Relaxed structures from a DFT study of an adatom of W on free-standing monolayer 2H-WS2

They can include metastable forms and reference structures, such as a clean host or a free molecule. Learned potentials proposed many of the starting structures, and made any amorphous part.

A slab (S72W37, charge -2, net moment 2 μB), relaxed in r2SCAN+rVV10:
109
Lattice="19.0199 0 0 -9.5099 16.4717 0 0 0 19" pbc="T T F"
S 0 2.075 7.56
S -1.57 15.537 7.732
S 1.57 15.537 7.732
S 3.193 1.788 7.811
S 15.827 1.788 7.811
S 6.348 1.851 7.763
S 9.51 1.859 7.752
S 12.672 1.851 7.763
S -1.614 4.601 7.783
S 1.614 4.601 7.783
S 4.768 4.594 7.805
S 7.933 4.622 7.804
S 11.087 4.622 7.804
S 14.252 4.594 7.805
S -3.184 7.32 7.814
S 0 7.311 7.792
S 3.184 7.32 7.814
S -1.59 10.037 7.792
S 1.59 10.037 7.792
S -3.165 12.778 7.793
S 0 12.772 7.752
S 3.165 12.778 7.793
S -4.728 15.531 7.824
S 4.728 15.531 7.824
S 6.367 7.363 7.852
S 9.51 7.386 7.873
S 12.653 7.363 7.852
S -4.771 10.058 7.851
S 4.772 10.059 7.851
S 7.97 10.142 7.939
S 11.049 10.142 7.939
S -6.322 12.785 7.878
S 6.323 12.785 7.879
S -7.783 15.457 7.855
S 7.784 15.457 7.855
S 9.51 12.954 8.114
W 0.001 0.133 8.944
W 6.403 0.004 9.313
W 9.51 0.001 9.293
W 12.617 0.004 9.313
W -1.561 2.741 9.302
W 1.561 2.741 9.301
W 4.773 2.749 9.345
W 14.247 2.749 9.346
W 7.931 2.76 9.33
W 11.089 2.76 9.33
W 0 5.481 9.343
W 0 10.958 9.342
W -1.558 13.71 9.318
W 1.558 13.71 9.318
W 3.176 5.491 9.369
W 6.347 5.505 9.38
W 9.51 5.516 9.387
W 12.673 5.505 9.38
W 15.844 5.491 9.369
W -4.744 8.226 9.402
W -1.581 8.217 9.365
W 1.581 8.217 9.365
W 4.744 8.226 9.402
W -3.143 10.96 9.374
W 3.143 10.96 9.374
W -4.694 13.684 9.405
W 4.694 13.684 9.405
W -6.258 16.437 9.442
W 6.258 16.436 9.442
W 7.927 8.27 9.451
W 11.092 8.27 9.451
W -6.303 10.979 9.461
W 6.303 10.979 9.462
W 9.51 11.058 9.548
W -7.694 13.718 9.617
W 7.694 13.718 9.618
S 0 1.62 10.81
S 6.365 1.83 10.891
S 9.51 1.824 10.875
S 12.654 1.83 10.891
S 3.17 1.857 10.905
S 15.85 1.857 10.905
S -1.573 4.539 10.904
S 1.574 4.539 10.904
S 4.76 4.564 10.924
S 7.929 4.567 10.926
S 11.091 4.567 10.926
S 14.26 4.564 10.925
S -3.149 7.3 10.945
S 0 7.291 10.923
S 3.149 7.3 10.945
S -1.559 10.044 10.925
S 1.56 10.044 10.925
S -3.083 12.792 10.93
S 0 12.798 10.891
S 3.083 12.792 10.93
S -4.576 15.559 10.921
S -1.541 15.552 10.869
S 1.541 15.552 10.87
S 4.576 15.559 10.921
S 6.327 7.312 10.972
S 9.51 7.319 10.991
S 12.693 7.313 10.972
S -4.693 10.035 10.974
S 4.693 10.035 10.974
S 11.118 10.083 11.05
W 9.51 15.508 11.008
S 7.902 10.082 11.05
S -6.145 12.721 11.085
S 6.145 12.722 11.086
S 9.511 12.978 11.14
S -7.27 15.381 11.439
S 7.27 15.382 11.44

A slab (S72W37), relaxed in r2SCAN+rVV10:
109
Lattice="19.0199 0 0 -9.5099 16.4717 0 0 0 19" pbc="T T F"
S 0.018 1.923 6.829
S -6.25 12.78 6.829
S 15.827 1.823 6.91
S -1.588 4.605 6.9
S 1.605 4.595 6.923
S 14.251 4.572 6.924
S -3.163 7.324 6.913
S 0.018 7.337 6.925
S 12.671 7.309 6.924
S -4.73 10.048 6.9
S 11.078 10.049 6.91
S -1.562 10.072 6.925
S -3.142 12.818 6.923
S 9.468 12.781 6.88
S -7.953 15.54 6.851
S 7.878 15.535 6.88
S 3.161 1.774 6.959
S 6.319 1.818 6.973
S 9.488 1.823 6.971
S 12.659 1.823 6.951
S 4.752 4.552 6.965
S 7.908 4.559 6.97
S 11.074 4.563 6.951
S 3.187 7.327 6.953
S 6.34 7.309 6.968
S 9.494 7.305 6.951
S 1.605 10.077 6.95
S 4.769 10.068 6.965
S 7.935 10.057 6.959
S 0.014 12.822 6.953
S 3.179 12.821 6.965
S 6.334 12.807 6.954
S -4.808 15.576 6.959
S -1.606 15.565 6.965
S 1.576 15.561 6.968
S 4.753 15.569 6.959
W 18.973 0.062 8.349
W 11.126 13.654 8.349
W -1.591 2.763 8.439
W -6.327 10.967 8.439
W 12.678 0.004 8.525
W 15.875 0.017 8.491
W 4.726 2.715 8.527
W 7.905 2.733 8.537
W 11.083 2.741 8.522
W 14.26 2.747 8.492
W 1.583 2.75 8.469
W -3.172 5.496 8.474
W 0.003 5.5 8.476
W 3.17 5.491 8.512
W 6.329 5.478 8.532
W 9.501 5.482 8.522
W 12.673 5.486 8.494
W -4.751 8.231 8.474
W -1.578 8.239 8.483
W 1.594 8.242 8.506
W 4.762 8.237 8.527
W 7.928 8.231 8.525
W 11.094 8.23 8.492
W -3.16 10.978 8.476
W 0.01 10.985 8.506
W 3.183 10.988 8.524
W 6.356 10.986 8.524
W 9.538 10.994 8.49
W -4.751 13.721 8.469
W -1.584 13.726 8.512
W 1.59 13.731 8.527
W 4.768 13.737 8.524
W 7.938 13.733 8.485
W -6.467 16.398 8.527
W -3.21 16.461 8.527
W -0.016 16.468 8.533
S -0.008 1.838 9.986
S 15.869 1.854 10.037
S -1.584 4.574 10.026
S 1.572 4.571 10.048
S 14.271 4.581 10.048
S -3.168 7.321 10.04
S 12.688 7.322 10.048
S -4.756 10.067 10.026
S 11.126 10.07 10.037
S -6.337 12.799 9.986
S -3.18 12.802 10.048
S 3.1 1.77 10.066
S 6.306 1.81 10.097
S 9.5 1.826 10.094
S 12.686 1.839 10.076
S 4.731 4.554 10.087
S 7.917 4.568 10.094
S 11.098 4.577 10.076
S -0.003 7.319 10.051
S 3.167 7.32 10.078
S 6.342 7.316 10.091
S 9.521 7.321 10.076
S -1.587 10.063 10.051
S 1.588 10.067 10.075
S 4.769 10.071 10.088
S 7.959 10.079 10.073
S -0.002 12.808 10.078
S 3.182 12.82 10.088
S 6.362 12.824 10.073
S 9.544 12.895 10.099
S -4.842 15.525 10.066
S -1.615 15.546 10.087
S 8.015 15.543 10.099
S 1.582 15.56 10.091
S 4.784 15.578 10.074
W -8.565 15.186 10.346
S -7.596 15.745 12.171

A slab (S72W37), relaxed in HSE06:
109
Lattice="18.9535 0 0 -9.4768 16.4142 0 0 0 19" pbc="T T F"
S 0.018 1.916 6.829
S -6.228 12.736 6.829
S 12.614 1.817 6.947
S 15.771 1.817 6.907
S 11.035 4.547 6.947
S -1.582 4.59 6.894
S 1.6 4.579 6.92
S 14.201 4.556 6.919
S -3.152 7.299 6.908
S 0.018 7.312 6.92
S 3.176 7.301 6.95
S 9.46 7.28 6.947
S 12.626 7.284 6.919
S -4.713 10.012 6.894
S -1.555 10.038 6.92
S 1.6 10.042 6.946
S 11.039 10.013 6.907
S 9.436 12.734 6.878
S -3.131 12.774 6.92
S 0.014 12.778 6.95
S -7.924 15.486 6.856
S 7.849 15.482 6.878
S 3.15 1.764 6.961
S 6.297 1.811 6.972
S 9.455 1.817 6.967
S 4.736 4.535 6.963
S 7.881 4.543 6.967
S 6.318 7.284 6.965
S 4.752 10.033 6.962
S 7.908 10.022 6.956
S 3.168 12.777 6.962
S 6.313 12.763 6.952
S -4.794 15.524 6.961
S -1.601 15.511 6.963
S 1.57 15.507 6.965
S 4.737 15.515 6.956
W 18.905 0.061 8.346
W 11.086 13.605 8.347
W -1.587 2.755 8.431
W -6.304 10.926 8.431
W 12.633 0.005 8.517
W 15.818 0.018 8.484
W 1.577 2.742 8.463
W 4.711 2.706 8.522
W 7.878 2.724 8.53
W 11.045 2.732 8.514
W 14.209 2.738 8.483
W -3.161 5.478 8.464
W 0.003 5.481 8.467
W 3.159 5.472 8.504
W 6.308 5.459 8.525
W 9.468 5.463 8.514
W 12.629 5.467 8.485
W -4.734 8.202 8.464
W -1.573 8.21 8.473
W 1.588 8.213 8.497
W 4.746 8.208 8.519
W 7.901 8.202 8.517
W 11.055 8.201 8.483
W -3.148 10.939 8.467
W 0.01 10.946 8.497
W 3.172 10.95 8.516
W 6.334 10.948 8.517
W 9.505 10.954 8.484
W -4.733 13.672 8.462
W -1.578 13.677 8.504
W 1.585 13.683 8.519
W 4.751 13.69 8.517
W 7.912 13.686 8.479
W -6.444 16.341 8.528
W -3.198 16.404 8.522
W -0.016 16.411 8.525
S -0.011 1.835 9.974
S 15.813 1.851 10.025
S -1.58 4.559 10.012
S 1.565 4.556 10.035
S 14.221 4.566 10.034
S -3.157 7.296 10.025
S -0.004 7.294 10.037
S 12.645 7.297 10.034
S -4.738 10.03 10.012
S -1.582 10.028 10.037
S 11.089 10.033 10.025
S -6.313 12.75 9.974
S -3.168 12.755 10.035
S 3.088 1.769 10.057
S 6.286 1.805 10.086
S 9.468 1.82 10.082
S 12.642 1.834 10.064
S 4.715 4.54 10.075
S 7.89 4.553 10.082
S 11.06 4.561 10.063
S 3.155 7.295 10.065
S 6.319 7.29 10.079
S 9.489 7.295 10.064
S 1.582 10.032 10.062
S 4.752 10.036 10.075
S 7.93 10.043 10.062
S -0.001 12.763 10.065
S 3.17 12.775 10.075
S 6.341 12.779 10.061
S 9.512 12.847 10.086
S -4.821 15.468 10.057
S -1.608 15.491 10.075
S 1.577 15.505 10.079
S 4.765 15.524 10.062
S 7.985 15.491 10.086
W -8.533 15.135 10.35
S -7.572 15.688 12.171

A slab (S72W37, charge +2, net moment 4 μB), relaxed in HSE06:
109
Lattice="18.9535 0 0 -9.4768 16.4142 0 0 0 19" pbc="T T F"
S 3.155 1.822 7.243
S 6.31 1.826 7.214
S 9.472 1.825 7.198
S 12.634 1.824 7.206
S 15.787 1.823 7.221
S 1.583 4.544 7.231
S -1.581 4.554 7.216
S 4.735 4.553 7.216
S 7.892 4.557 7.198
S 11.051 4.558 7.191
S 14.211 4.558 7.199
S -3.158 7.295 7.191
S 0.004 7.287 7.203
S 3.161 7.291 7.205
S 6.316 7.292 7.2
S 9.472 7.293 7.192
S 12.632 7.294 7.188
S -4.738 10.031 7.19
S -1.576 10.032 7.192
S 1.587 10.032 7.199
S 4.744 10.034 7.206
S 7.897 10.031 7.208
S 11.051 10.03 7.2
S -6.323 12.767 7.214
S -3.162 12.773 7.201
S 0.006 12.771 7.198
S 3.175 12.776 7.214
S 6.336 12.775 7.237
S 9.471 12.763 7.225
S -4.748 15.512 7.227
S -1.581 15.506 7.202
S 1.584 15.505 7.204
S 4.754 15.513 7.234
S 0.002 1.815 7.272
S -7.904 15.508 7.269
S 7.909 15.509 7.281
W 14.213 8.206 8.747
W 0.006 0.002 8.819
W 3.174 0.007 8.814
W 6.325 0.001 8.773
W 9.477 0.003 8.76
W 12.628 0.006 8.773
W 15.783 0.035 8.811
W 1.595 2.741 8.817
W 4.744 2.739 8.789
W 7.898 2.738 8.763
W 11.05 2.74 8.757
W 14.202 2.745 8.774
W 17.339 2.747 8.793
W -0.002 5.473 8.776
W 3.164 5.476 8.776
W 6.32 5.471 8.764
W 9.474 5.471 8.753
W 12.628 5.474 8.751
W 15.785 5.48 8.759
W -1.58 8.209 8.752
W 1.582 8.209 8.76
W 4.741 8.206 8.762
W 7.897 8.201 8.759
W 11.055 8.201 8.752
W -3.157 10.941 8.751
W 0.003 10.944 8.754
W 3.163 10.944 8.764
W 6.32 10.935 8.775
W 9.478 10.929 8.776
W 12.639 10.931 8.759
W 11.054 13.645 8.793
W -4.736 13.676 8.773
W -1.576 13.679 8.758
W 1.582 13.682 8.763
W 4.746 13.683 8.789
W 7.921 13.655 8.814
S 6.335 1.825 10.334
S 9.477 1.826 10.319
S 12.616 1.834 10.327
S -1.6 4.593 10.333
S 1.587 4.593 10.345
S 4.749 4.573 10.335
S 7.902 4.562 10.32
S 11.051 4.565 10.314
S 14.2 4.579 10.32
S -3.164 7.306 10.312
S -0.003 7.307 10.32
S 3.161 7.306 10.325
S 6.32 7.294 10.321
S 9.479 7.289 10.315
S 12.635 7.295 10.309
S -4.731 10.022 10.311
S -1.578 10.032 10.311
S 1.578 10.033 10.317
S 4.734 10.024 10.326
S 7.896 10.011 10.33
S 11.066 10.01 10.321
S -6.296 12.733 10.333
S 6.308 12.741 10.347
S -3.149 12.758 10.318
S 0.001 12.764 10.316
S 3.153 12.764 10.329
S -4.704 15.491 10.343
S -1.568 15.498 10.322
S 1.571 15.503 10.324
S 4.71 15.509 10.346
S 3.183 1.835 10.366
S -0.032 1.913 10.392
S 15.759 1.858 10.357
S 9.492 12.723 10.358
S -7.829 15.433 10.389
S 7.842 15.477 10.408
W -0.001 0.01 11.812

A slab (S72W37, charge +2), relaxed in HSE06:
109
Lattice="18.9535 0 0 -9.4768 16.4142 0 0 0 19" pbc="T T F"
S 3.167 1.817 7.229
S 6.328 1.822 7.224
S 9.493 1.821 7.235
S -0.024 1.866 7.231
S 11.067 4.547 7.235
S -1.589 4.552 7.249
S 1.581 4.566 7.223
S 4.744 4.558 7.216
S 7.908 4.553 7.219
S -3.164 7.29 7.232
S -0.005 7.296 7.221
S 3.159 7.295 7.214
S 6.322 7.29 7.216
S 9.483 7.287 7.224
S 12.636 7.286 7.231
S -4.748 10.032 7.232
S -1.586 10.034 7.223
S 1.576 10.035 7.221
S 4.733 10.026 7.223
S 7.907 10.027 7.229
S 11.041 10.027 7.239
S -6.32 12.768 7.242
S -3.165 12.775 7.232
S 0.002 12.774 7.232
S 3.16 12.778 7.249
S 6.269 12.766 7.231
S 9.501 12.751 7.237
S -7.872 15.489 7.237
S -4.742 15.518 7.239
S -1.572 15.506 7.231
S 12.658 1.811 7.268
S 14.223 4.537 7.254
S 1.603 15.507 7.254
S 7.876 15.514 7.317
S 15.808 1.734 7.367
S 4.823 15.535 7.367
W 0.054 0.025 8.767
W 3.166 0.018 8.805
W 6.326 0.005 8.791
W 9.48 0.001 8.798
W 12.632 0.003 8.841
W 1.59 2.745 8.786
W 4.749 2.74 8.782
W 7.904 2.735 8.785
W 11.061 2.733 8.807
W 14.211 2.738 8.841
W -1.569 2.756 8.84
W -3.159 5.476 8.805
W 0.003 5.48 8.788
W 3.165 5.475 8.776
W 6.324 5.467 8.775
W 9.48 5.465 8.785
W 12.636 5.468 8.798
W -1.582 8.211 8.783
W 1.579 8.207 8.776
W 4.739 8.2 8.776
W 7.899 8.196 8.782
W 11.056 8.197 8.791
W 14.211 8.206 8.79
W -3.164 10.945 8.786
W -0.005 10.943 8.783
W 3.153 10.936 8.788
W 6.315 10.928 8.786
W 9.465 10.927 8.805
W 12.629 10.942 8.798
W 7.903 13.619 8.767
W -7.882 13.669 8.815
W -4.742 13.684 8.798
W -1.581 13.682 8.79
W 1.575 13.676 8.805
W 4.726 13.66 8.84
W 6.393 16.371 9.02
S 6.326 1.831 10.346
S 1.591 4.572 10.342
S 4.746 4.566 10.336
S 7.898 4.559 10.342
S 0.003 7.305 10.341
S 3.16 7.295 10.335
S 6.316 7.285 10.336
S 9.474 7.284 10.346
S -4.738 10.029 10.349
S -1.583 10.033 10.343
S 1.572 10.023 10.341
S 4.733 10.014 10.342
S -3.157 12.767 10.349
S 0.027 1.85 10.359
S 9.472 1.825 10.356
S 12.621 1.832 10.394
S 3.176 1.852 10.35
S 15.798 1.918 10.422
S -1.567 4.598 10.372
S 11.052 4.563 10.356
S 14.211 4.583 10.373
S -3.158 7.308 10.351
S 12.636 7.293 10.352
S 7.881 10.001 10.35
S 11.056 10.011 10.354
S 3.132 12.737 10.371
S 6.309 12.73 10.359
S -6.296 12.754 10.367
S -0.011 12.759 10.351
S -4.721 15.512 10.354
S -1.578 15.503 10.352
S 1.557 15.494 10.373
S 4.658 15.452 10.422
S 9.529 12.748 10.454
S -7.855 15.467 10.453
W 8.741 15.016 10.756
S 7.136 15.941 11.786

A slab (S72W37, charge +1, net moment 1 μB), relaxed in HSE06:
109
Lattice="18.9535 0 0 -9.4768 16.4142 0 0 0 19" pbc="T T F"
S -0.013 1.885 6.901
S 1.581 4.58 6.939
S 3.153 7.299 6.943
S 4.722 10.02 6.939
S 6.258 12.747 6.9
S 9.501 12.749 6.949
S -7.871 15.49 6.949
S 7.913 15.493 6.931
S 3.174 1.818 6.951
S 6.331 1.821 6.971
S 9.491 1.821 6.981
S 12.65 1.815 6.987
S 15.798 1.766 6.99
S 11.066 4.549 6.981
S 14.216 4.541 6.98
S -1.596 4.569 6.956
S 4.747 4.559 6.952
S 7.91 4.552 6.968
S -3.174 7.299 6.971
S -0.014 7.307 6.95
S 6.323 7.288 6.952
S 9.486 7.286 6.971
S 12.632 7.288 6.982
S -4.756 10.037 6.983
S -1.597 10.041 6.968
S 1.563 10.038 6.95
S 7.91 10.02 6.951
S 11.039 10.028 6.985
S -6.324 12.77 6.985
S -3.172 12.779 6.983
S -0.011 12.778 6.971
S 3.143 12.776 6.956
S -4.745 15.519 6.985
S -1.575 15.509 6.982
S 1.596 15.511 6.98
S 4.79 15.528 6.99
W 0.025 0.05 8.44
W 7.867 13.631 8.439
W 3.146 0.024 8.531
W 6.32 0.007 8.54
W 9.487 0.001 8.541
W -1.575 2.736 8.509
W 4.744 2.741 8.518
W 7.905 2.735 8.533
W 11.068 2.729 8.544
W 14.231 2.716 8.544
W 1.585 2.75 8.488
W -0.003 5.48 8.504
W 3.16 5.478 8.503
W 6.322 5.469 8.515
W 9.481 5.465 8.533
W 12.64 5.462 8.541
W 15.791 5.472 8.528
W -1.588 8.213 8.521
W 1.573 8.211 8.506
W 4.734 8.203 8.503
W 7.895 8.2 8.518
W 11.051 8.201 8.54
W 14.207 8.208 8.537
W -3.171 10.95 8.536
W -0.009 10.948 8.521
W 3.15 10.942 8.504
W 6.308 10.931 8.488
W 9.45 10.942 8.531
W 12.619 10.949 8.545
W -4.752 13.69 8.545
W -1.585 13.685 8.537
W 1.577 13.681 8.528
W 4.74 13.675 8.509
W 11.05 13.682 8.535
W 3.183 16.41 8.544
W 6.406 16.363 8.562
S 0.006 1.845 10.043
S 6.303 12.751 10.043
S 6.317 1.835 10.09
S 9.482 1.823 10.099
S 12.652 1.814 10.106
S 15.838 1.795 10.087
S 3.153 1.856 10.072
S 14.228 4.549 10.096
S -1.573 4.562 10.07
S 1.579 4.567 10.057
S 4.736 4.569 10.069
S 7.895 4.561 10.087
S 11.06 4.555 10.099
S -3.158 7.297 10.087
S 0 7.298 10.069
S 3.154 7.298 10.062
S 6.308 7.293 10.069
S 9.467 7.29 10.09
S 12.634 7.289 10.098
S -4.748 10.033 10.097
S -1.583 10.033 10.084
S 1.577 10.03 10.069
S 4.732 10.028 10.057
S 7.866 10.02 10.072
S 11.034 10.029 10.094
S -6.325 12.771 10.102
S -3.166 12.774 10.097
S -0.001 12.765 10.087
S 3.16 12.76 10.071
S -4.748 15.522 10.094
S -1.575 15.507 10.098
S 1.595 15.497 10.096
S 4.785 15.48 10.087
S 9.474 12.798 10.153
S -7.927 15.489 10.153
W 8.642 15.072 10.48
S 7.459 15.752 12.1

A slab (S72W37, net moment 6 μB), relaxed in HSE06:
109
Lattice="18.9535 0 0 -9.4768 16.4142 0 0 0 19" pbc="T T F"
S 6.314 1.825 7.137
S 9.477 1.825 7.129
S 12.64 1.825 7.137
S -1.579 4.549 7.149
S 1.58 4.549 7.149
S 4.737 4.557 7.137
S 7.897 4.56 7.129
S 11.057 4.56 7.129
S 14.217 4.557 7.137
S -3.159 7.293 7.131
S 0 7.289 7.135
S 3.159 7.293 7.132
S 6.318 7.295 7.13
S 9.477 7.296 7.129
S 12.636 7.295 7.129
S -4.741 10.033 7.131
S -1.58 10.031 7.128
S 1.581 10.031 7.128
S 4.741 10.033 7.131
S 7.9 10.034 7.137
S 11.054 10.034 7.137
S -6.327 12.772 7.149
S -3.165 12.77 7.134
S 0 12.768 7.128
S 3.165 12.77 7.134
S 6.328 12.772 7.149
S -4.748 15.508 7.149
S -1.582 15.504 7.131
S 1.582 15.504 7.131
S 4.748 15.508 7.148
S 0 1.802 7.203
S 3.155 1.822 7.159
S 15.799 1.822 7.159
S 9.477 12.772 7.159
S -7.916 15.514 7.203
S 7.917 15.514 7.202
W 3.171 0.006 8.725
W 6.322 0.001 8.696
W 9.477 0.001 8.687
W 12.631 0.001 8.696
W 15.783 0.006 8.725
W 1.591 2.744 8.725
W 4.744 2.74 8.703
W 7.899 2.737 8.689
W 11.055 2.737 8.689
W 14.209 2.739 8.702
W 17.363 2.744 8.725
W -3.162 5.475 8.697
W 0 5.472 8.703
W 3.162 5.475 8.697
W 6.32 5.473 8.689
W 9.477 5.472 8.686
W 12.634 5.473 8.689
W -4.738 8.207 8.688
W -1.58 8.208 8.688
W 1.58 8.208 8.688
W 4.739 8.207 8.688
W 7.897 8.206 8.689
W 11.057 8.206 8.689
W -6.316 10.939 8.696
W -3.158 10.943 8.688
W 0 10.943 8.685
W 3.159 10.943 8.688
W 6.317 10.939 8.697
W 9.477 10.937 8.703
W -4.738 13.679 8.703
W -1.579 13.679 8.688
W 1.579 13.679 8.688
W 4.738 13.679 8.702
W 7.897 13.665 8.725
W 11.058 13.665 8.725
W 0 0 8.776
S 9.477 1.824 10.246
S 7.9 4.561 10.246
S 11.054 4.561 10.246
S -3.16 7.302 10.249
S 3.161 7.302 10.249
S 6.318 7.296 10.247
S 9.477 7.293 10.246
S 12.636 7.295 10.247
S -4.733 10.027 10.249
S -1.578 10.032 10.245
S 1.578 10.032 10.245
S 4.734 10.027 10.249
S -3.152 12.763 10.25
S 0 12.765 10.244
S 3.153 12.763 10.25
S -1.573 15.501 10.248
S 1.573 15.501 10.248
S 3.179 1.836 10.28
S 6.328 1.827 10.254
S 12.626 1.827 10.254
S 15.775 1.835 10.279
S 0 1.902 10.346
S -1.587 4.582 10.267
S 1.587 4.582 10.268
S 4.746 4.567 10.255
S 14.208 4.567 10.254
S 0 7.303 10.25
S 7.895 10.021 10.254
S 11.059 10.021 10.254
S -6.303 12.749 10.267
S 6.303 12.75 10.267
S 9.477 12.744 10.279
S -7.829 15.464 10.346
S -4.715 15.499 10.267
S 4.716 15.499 10.267
S 7.83 15.464 10.346
W 0 0.001 11.872

A slab (S72W37, charge -1, net moment 1 μB), relaxed in HSE06:
109
Lattice="18.9535 0 0 -9.4768 16.4142 0 0 0 19" pbc="T T F"
S 0 2.103 7.578
S 3.199 1.787 7.816
S 15.754 1.787 7.818
S 6.329 1.851 7.781
S 9.477 1.857 7.769
S 12.625 1.852 7.782
S -1.608 4.583 7.818
S 1.608 4.583 7.817
S 4.754 4.587 7.826
S 7.907 4.613 7.825
S 11.048 4.613 7.825
S 14.2 4.587 7.828
S -3.173 7.296 7.846
S 0 7.28 7.827
S 3.173 7.297 7.844
S -1.584 9.999 7.823
S 1.584 9.999 7.822
S -3.151 12.729 7.817
S 0 12.726 7.778
S 3.152 12.729 7.816
S -4.702 15.472 7.84
S -1.562 15.483 7.751
S 1.563 15.484 7.751
S 4.702 15.472 7.84
S 6.346 7.343 7.881
S 12.608 7.343 7.882
S 9.477 7.366 7.903
S -4.756 10.023 7.884
S 4.757 10.024 7.883
S -6.304 12.743 7.927
S 6.305 12.743 7.927
S -7.74 15.382 7.87
S 7.74 15.383 7.871
S 7.947 10.111 7.979
S 11.007 10.111 7.98
S 9.477 12.91 8.162
W 0.001 0.14 8.914
W 6.382 0.007 9.325
W 9.477 0.005 9.306
W 12.571 0.007 9.326
W 1.593 2.715 9.316
W 17.361 2.715 9.317
W 7.907 2.756 9.344
W 11.047 2.756 9.345
W -1.554 13.664 9.336
W 1.554 13.664 9.336
W 4.758 2.745 9.361
W 14.196 2.745 9.363
W 0 5.455 9.374
W 3.169 5.471 9.392
W 6.327 5.488 9.4
W 9.477 5.498 9.408
W 12.627 5.488 9.402
W 15.785 5.471 9.393
W -4.728 8.198 9.43
W -1.575 8.187 9.393
W 1.575 8.187 9.393
W 4.729 8.198 9.428
W -3.131 10.922 9.4
W 0 10.919 9.366
W 3.131 10.922 9.399
W -4.663 13.643 9.425
W 4.663 13.643 9.425
W -6.221 16.394 9.443
W 6.221 16.394 9.444
W 7.9 8.241 9.48
W 11.054 8.241 9.481
W -6.28 10.935 9.495
W 6.281 10.935 9.494
W 9.477 11.018 9.591
W -7.671 13.677 9.663
W 7.672 13.678 9.663
S 0.001 1.605 10.78
S 3.18 1.845 10.922
S 6.348 1.827 10.898
S 9.477 1.82 10.885
S 12.605 1.827 10.899
S 15.774 1.845 10.924
S -1.576 4.509 10.915
S 1.577 4.509 10.914
S 4.749 4.55 10.942
S 14.205 4.55 10.943
S 7.902 4.55 10.941
S 11.051 4.55 10.942
S 0.001 7.262 10.948
S -1.552 10.01 10.947
S 1.553 10.01 10.947
S -3.065 12.752 10.949
S 0 12.758 10.905
S 3.066 12.751 10.948
S -4.558 15.516 10.93
S -1.534 15.503 10.88
S 1.534 15.503 10.88
S 4.558 15.515 10.931
S -3.138 7.273 10.968
S 3.139 7.272 10.966
S 6.304 7.284 10.993
S 9.477 7.289 11.013
S 12.649 7.285 10.994
S -4.671 9.998 10.999
S 4.672 9.998 10.998
W 9.476 15.468 10.96
S 7.869 10.041 11.08
S 11.084 10.041 11.08
S -6.107 12.678 11.103
S 6.107 12.677 11.102
S 9.477 12.92 11.184
S -7.235 15.324 11.421
S 7.234 15.323 11.422

A slab (S72W37, charge -2), relaxed in HSE06:
109
Lattice="18.9535 0 0 -9.4768 16.4142 0 0 0 19" pbc="T T F"
S 0 2.169 7.528
S 3.179 1.768 7.843
S 6.317 1.839 7.808
S 9.477 1.848 7.795
S 12.637 1.839 7.808
S 15.775 1.768 7.843
S -1.61 4.628 7.801
S 1.611 4.628 7.801
S 4.751 4.578 7.834
S 7.904 4.598 7.841
S 11.05 4.598 7.841
S 14.203 4.577 7.834
S -3.176 7.314 7.844
S 0 7.318 7.818
S 3.176 7.314 7.844
S -1.586 10.021 7.83
S 1.586 10.021 7.83
S -3.159 12.741 7.842
S 0 12.741 7.799
S 3.159 12.741 7.842
S -1.571 15.488 7.782
S 1.572 15.488 7.782
S 6.344 7.334 7.89
S 12.61 7.334 7.89
S 9.477 7.351 7.916
S -4.757 10.029 7.897
S 4.758 10.029 7.897
S -4.731 15.471 7.881
S 4.731 15.471 7.881
S 7.94 10.097 7.999
S 11.013 10.097 7.999
S -6.305 12.738 7.951
S 6.306 12.738 7.951
S -7.792 15.371 7.965
S 7.793 15.371 7.965
S 9.477 12.878 8.192
W 0 0.274 8.996
W 9.477 0.003 9.336
W -1.563 2.777 9.306
W 1.563 2.777 9.306
W 6.368 0.003 9.359
W 12.586 0.003 9.359
W 4.741 2.741 9.376
W 7.901 2.748 9.366
W 11.053 2.748 9.366
W 14.213 2.741 9.376
W -3.167 5.49 9.39
W 0 5.496 9.361
W 3.167 5.49 9.39
W 6.322 5.48 9.41
W 9.477 5.486 9.421
W 12.632 5.48 9.41
W -4.727 8.198 9.435
W -1.575 8.205 9.393
W 1.575 8.205 9.393
W 4.727 8.198 9.436
W -3.132 10.927 9.416
W 0 10.931 9.379
W 3.132 10.927 9.416
W -1.556 13.668 9.362
W 1.556 13.668 9.362
W 7.897 8.224 9.492
W 11.057 8.224 9.492
W -6.275 10.925 9.517
W 6.275 10.925 9.517
W -4.671 13.638 9.459
W 4.671 13.638 9.459
W -6.252 16.373 9.488
W 6.253 16.373 9.488
W 9.477 10.988 9.616
W -7.673 13.615 9.715
W 7.673 13.615 9.715
S 0 1.762 10.819
S 6.331 1.829 10.92
S 9.477 1.819 10.909
S 12.623 1.829 10.92
S 3.138 1.863 10.925
S 15.816 1.863 10.925
S -1.57 4.555 10.911
S 1.57 4.555 10.911
S 4.735 4.551 10.948
S 14.219 4.551 10.948
S 0 7.286 10.946
S 0 12.761 10.927
W 9.477 15.386 10.863
S -1.54 15.504 10.909
S 1.54 15.504 10.909
S 7.897 4.545 10.955
S 11.057 4.545 10.955
S -3.135 7.283 10.969
S 3.135 7.283 10.969
S 6.297 7.274 11.002
S 9.477 7.275 11.024
S 12.657 7.274 11.002
S -4.665 9.988 11.013
S -1.551 10.017 10.958
S 1.552 10.017 10.958
S 4.665 9.988 11.013
S -3.064 12.749 10.973
S 3.065 12.749 10.973
S -4.577 15.509 10.967
S 4.578 15.509 10.967
S 7.862 10.013 11.099
S 11.092 10.013 11.099
S -6.09 12.649 11.149
S 6.091 12.649 11.15
S 9.477 12.829 11.221
S -7.264 15.292 11.472
S 7.264 15.292 11.472
